Relaxed point defects in Nb9VO25 (I-4)

Each is one defect in a periodic cell, named by the atoms that it adds and removes. Nearby atoms may have rearranged, and its site needn't be the most stable one. Unless it was free, the lattice is the bulk crystal's, which may come from another functional.

Ru in place of one V atom (Nb54O150RuV5, charge +1, atomic moments summing to 1.8 μB), relaxed in r2SCAN:
210
Lattice="7.895 7.895 9.5453 -7.895 7.895 9.5453 0 -15.7901 3.8181" pbc="T T T"
O -0.014 0.009 1.909
O -0.153 -11.305 3.81
O 1.259 -7.127 3.8
O 0.153 -4.48 3.807
Nb -1.668 -3.459 3.824
O -0.758 -1.857 3.822
O 1.853 -0.748 3.786
Nb -0.022 0.006 3.819
O -1.844 0.79 3.825
O 0.789 1.842 3.832
Ru 0.001 -7.895 4.771
O 1.794 -11.802 5.732
O 0.766 -9.153 5.746
O -0.767 -6.634 5.741
O 2.304 -5.423 5.713
O -1.795 -3.986 5.729
O 0.017 -0.015 5.725
O -3.977 1.788 5.724
O 1.786 3.972 5.728
Nb -2.831 -6.023 5.758
O -2.766 -12.341 7.64
Nb 1.682 -12.341 7.647
O -0.15 -11.346 7.615
Nb -1.81 -10.631 7.601
O 2.477 -10.21 7.643
O 3.909 -6.121 7.629
O -2.476 -5.582 7.642
Nb 1.811 -5.155 7.601
O 0.151 -4.44 7.615
Nb -1.688 -3.452 7.647
O 2.772 -3.453 7.633
O -3.452 -2.774 7.612
O -0.802 -1.838 7.647
Nb 3.441 -1.684 7.631
O 1.836 -0.795 7.631
Nb -0.008 -0.001 7.636
O 4.445 0.15 7.648
O -1.837 0.804 7.62
Nb -3.449 1.694 7.628
O 0.795 1.836 7.642
O -5.579 2.489 7.628
O 3.454 2.769 7.616
Nb 1.69 3.441 7.64
O -0.143 4.444 7.615
Nb -1.805 5.156 7.599
O 2.484 5.565 7.641
O -3.91 6.103 7.632
O -1.197 -8.688 7.66
O 1.188 -7.099 7.662
O -4.441 -0.144 7.657
Nb 5.16 1.811 7.673
O -2.767 3.454 7.653
V -0.003 -7.896 8.601
O 4.447 -10.667 9.516
O -2.309 -10.381 9.533
Nb -4.443 -9.585 9.534
O 0.797 -9.098 9.529
O -0.801 -6.695 9.532
Nb 4.448 -6.212 9.528
O 2.311 -5.412 9.535
O -4.445 -5.116 9.516
O -1.79 -3.977 9.55
Nb 6.078 -2.739 9.512
O 3.967 -1.786 9.542
O 0.005 0.003 9.545
O -3.98 1.793 9.54
Nb -6.087 2.729 9.513
O 4.45 5.13 9.532
O -2.313 5.412 9.537
Nb -4.435 6.196 9.527
O 0.793 6.687 9.525
O -6.044 7.107 9.53
Nb -7.866 7.883 9.546
Nb 2.734 -9.71 9.575
O 3.446 -8.049 9.577
O -3.45 -7.744 9.575
Nb -2.738 -6.083 9.579
O 5.115 -4.447 9.565
O -5.412 -2.308 9.553
O -6.7 0.797 9.562
O 5.412 2.313 9.555
O 1.791 3.974 9.55
O -5.131 4.448 9.574
Nb 6.214 4.447 9.559
Nb 2.719 6.041 9.579
O 7.117 6.048 9.557
O 3.418 7.726 9.576
Nb 1.811 -5.156 11.418
O 0.148 -4.446 11.436
O 5.581 -2.479 11.447
Nb 3.447 -1.687 11.446
O -7.103 -1.196 11.429
O -1.837 0.806 11.44
O 7.096 1.19 11.431
Nb -3.452 1.69 11.44
O -5.584 2.478 11.447
O 3.455 2.779 11.447
O -0.147 4.443 11.432
Nb -1.81 5.155 11.419
O -1.199 -8.694 11.48
O 1.191 -7.096 11.491
O 3.919 -6.125 11.452
O -2.492 -5.579 11.465
O -6.117 -3.913 11.457
Nb -1.691 -3.45 11.463
O 2.777 -3.455 11.482
O -3.457 -2.776 11.453
Nb -5.157 -1.81 11.486
O -0.804 -1.837 11.464
O 1.835 -0.802 11.45
O -4.44 -0.15 11.47
Nb -0.004 -0.004 11.453
O 4.436 0.154 11.472
O 0.8 1.834 11.463
Nb 5.154 1.812 11.488
Nb 1.686 3.443 11.47
O -2.777 3.455 11.475
O 6.119 3.912 11.458
O 2.481 5.567 11.465
O -3.912 6.121 11.451
O -1.195 7.093 11.485
O 1.198 8.698 11.475
V -0.007 -7.897 12.418
V 0.005 7.898 12.41
O 6.041 -7.153 13.347
O -0.811 -6.703 13.346
Nb 4.426 -6.305 13.341
Nb 6.024 -2.833 13.331
O 6.635 -0.768 13.349
Nb -6.025 2.834 13.331
O 4.466 5.128 13.346
Nb -4.422 6.303 13.34
O 0.813 6.705 13.338
O -0.793 9.098 13.34
O -4.442 10.667 13.342
O -3.451 -7.747 13.393
Nb -2.754 -6.079 13.397
O -7.137 -6.037 13.383
O 2.323 -5.422 13.352
O -4.465 -5.127 13.358
O 5.138 -4.496 13.38
Nb -6.229 -4.437 13.372
O -1.782 -3.979 13.371
O -5.424 -2.304 13.375
O 3.988 -1.792 13.362
O -0.002 0.005 13.366
O -3.988 1.795 13.358
O 5.422 2.306 13.375
O 1.782 3.98 13.373
O -5.137 4.495 13.374
O -2.323 5.421 13.352
Nb 2.753 6.079 13.397
O 3.457 7.745 13.373
O -3.421 8.064 13.395
Nb 4.441 9.587 13.361
Nb -2.72 9.75 13.401
O 2.33 10.372 13.356
Nb 1.861 -5.163 15.234
O 0.169 -4.477 15.25
O -0.168 4.482 15.244
Nb -1.862 5.162 15.236
Nb 1.811 10.633 15.241
O 0.152 11.348 15.242
O 3.917 -6.111 15.264
O -2.472 -5.572 15.28
Nb -1.596 -3.481 15.279
O 2.762 -3.428 15.289
O -3.397 -2.753 15.266
O 5.589 -2.474 15.261
Nb -5.066 -1.872 15.303
O -0.734 -1.863 15.281
Nb 3.46 -1.662 15.266
O 1.865 -0.743 15.262
O -4.489 -0.153 15.277
Nb 0.001 0.006 15.273
O 4.489 0.153 15.284
O -1.865 0.745 15.263
Nb -3.462 1.662 15.262
O 0.737 1.869 15.291
O 3.397 2.755 15.258
O -2.763 3.427 15.282
Nb 1.599 3.49 15.287
O 2.483 5.586 15.277
O -3.92 6.113 15.261
O -1.204 7.093 15.292
O 1.194 8.697 15.291
O -2.474 10.223 15.285
O 2.776 12.338 15.284
Nb -1.685 12.351 15.296
V -0.004 7.893 16.219
O 0.801 6.7 17.148
O -1.773 -3.98 17.183
O 3.986 -1.78 17.178
O -0.001 -0.011 17.181
O 1.778 3.99 17.179
O -2.332 5.413 17.173
Nb 2.743 6.089 17.213
O -0.799 9.092 17.152
O -1.784 11.815 17.188
O -0.79 -1.834 19.123
O 1.841 -0.8 19.084
Nb 0.007 0.006 19.092
O -1.838 0.795 19.069
O 0.8 1.844 19.094
Nb 1.69 3.455 19.102
O -0.154 4.449 19.056
O -1.206 7.096 19.104
O 0.149 11.338 19.062
V -0.006 7.891 20.037
O -0.001 0.022 21.001
